Relaxed structures: InCr4NiSe8

In InCr4NiSe8, one Se atom in 16 (next to 3 Cr and 1 Ni) was replaced by As or I. All runs used one cell of 28 atoms, in which the atoms and the lattice relaxed.

InCr4NiSe8 (I-4m2), spin-polarized, relaxed in PBEsol (doubtful):
{"group": "I-4m2", "cell": {"a": 7.368, "c": 10.416}, "sites": [["Cr", "8i", 0, 0.2616, 0.6308], ["In", "2c", 0, 0.5, 0.25], ["Ni", "2a", 0, 0, 0], ["Se", "8i", 0, 0.2177, 0.3911], ["Se", "8i", 0, 0.2596, 0.8703]]}

As substituting for Se (next to 3 Cr and 1 Ni) in InCr4NiSe8 (I-4m2), 1 in 16, spin-polarized, relaxed in PBEsol (doubtful):
28
Lattice="-5.1438 0 5.1438 -5.2344 0.0688 -5.2344 0.0689 -10.3762 0.0689" pbc="T T T"
Ni -5.204 0.044 -5.204
Se -4.089 -3.985 -4.089
Cr -3.872 -6.468 -3.872
Se -6.573 -1.285 -3.871
Se -3.824 -8.953 -3.824
In -2.572 -2.607 -2.572
In -7.684 -7.789 -2.54
Cr -3.657 -8.914 -1.365
Cr -1.397 -6.655 -1.397
Se -3.851 -6.464 -1.38
Se -6.527 -3.778 -1.383
Se -9.015 -1.285 -1.429
Cr -6.522 -1.286 -1.378
As -1.211 -9.09 -1.211
Se -4.02 -1.047 -1.175
Se -1.127 -4.129 -1.127
Se -6.18 -9.177 -1.036
Ni -5.183 -5.127 -0.039
Se -1.132 -6.354 1.116
Se -6.319 -1.047 1.124
Se -3.984 -9.18 1.16
Se -6.524 -6.464 1.293
Se -3.832 -3.798 1.312
Cr -3.827 -1.307 1.317
Cr -1.346 -3.851 1.363
Cr -6.509 -8.914 1.487
Cr -3.781 -3.851 3.797
Se -4.028 -6.354 4.012

I substituting for Se (next to 3 Cr and 1 Ni) in InCr4NiSe8 (I-4m2), 1 in 16, spin-polarized, relaxed in PBEsol (doubtful):
28
Lattice="-5.2452 0 5.2452 -5.2436 -0.006 -5.2436 -0.006 -10.4947 -0.006" pbc="T T T"
Ni -5.08 -0.183 -5.08
Se -4.109 -4.112 -4.109
Se -3.862 -9.128 -3.862
Cr -3.877 -6.614 -3.877
Cr -6.616 -3.885 -3.851
Se -6.614 -1.405 -3.846
In -2.654 -2.601 -2.654
Cr -4.005 -9.116 -1.385
Se -3.889 -6.61 -1.371
Cr -1.384 -6.466 -1.384
Cr -9.096 -3.885 -1.371
Se -6.597 -3.914 -1.352
Se -9.091 -1.405 -1.369
Cr -6.61 -1.427 -1.365
I -1.288 -9.195 -1.288
Se -6.461 -9.371 -1.216
Se -1.138 -4.024 -1.138
Se -4.118 -1.144 -1.14
Ni -5.239 -5.249 0.006
Se -4.127 -9.356 1.118
Se -1.145 -6.366 1.13
Se -6.385 -1.144 1.127
Cr -6.63 -9.116 1.24
Se -6.617 -6.61 1.356
Se -3.882 -3.878 1.363
Cr -3.879 -1.381 1.366
In -2.678 -7.818 2.567
Se -4.115 -6.366 4.1

I substituting for Se (next to 3 Cr and 1 Ni) in InCr4NiSe8 (I-4m2), 1 in 16, spin-polarized, relaxed in r2SCAN (doubtful):
28
Lattice="-5.349 0 5.349 -5.3363 -0.0101 -5.3363 -0.0101 -10.6646 -0.0101" pbc="T T T"
Ni -5.145 -0.21 -5.145
Se -4.166 -4.166 -4.166
Cr -3.979 -6.733 -3.979
Se -3.927 -9.284 -3.927
Cr -6.724 -3.955 -3.948
Se -6.729 -1.438 -3.89
In -2.71 -2.634 -2.71
Cr -4.073 -9.279 -1.407
Se -3.96 -6.728 -1.444
Cr -1.417 -6.584 -1.417
Cr -9.297 -3.955 -1.375
Se -6.758 -3.95 -1.409
Se -9.239 -1.438 -1.38
Cr -6.718 -1.42 -1.369
I -1.3 -9.371 -1.3
Se -6.589 -9.498 -1.24
Se -1.19 -4.079 -1.19
Se -4.167 -1.18 -1.167
Ni -5.336 -5.343 0.013
Se -4.189 -9.474 1.16
Se -1.203 -6.495 1.156
Se -6.516 -1.18 1.182
Cr -6.756 -9.279 1.276
Se -6.793 -6.728 1.389
Se -3.932 -3.907 1.417
Cr -3.943 -1.369 1.406
In -2.721 -7.951 2.628
Se -4.193 -6.495 4.146
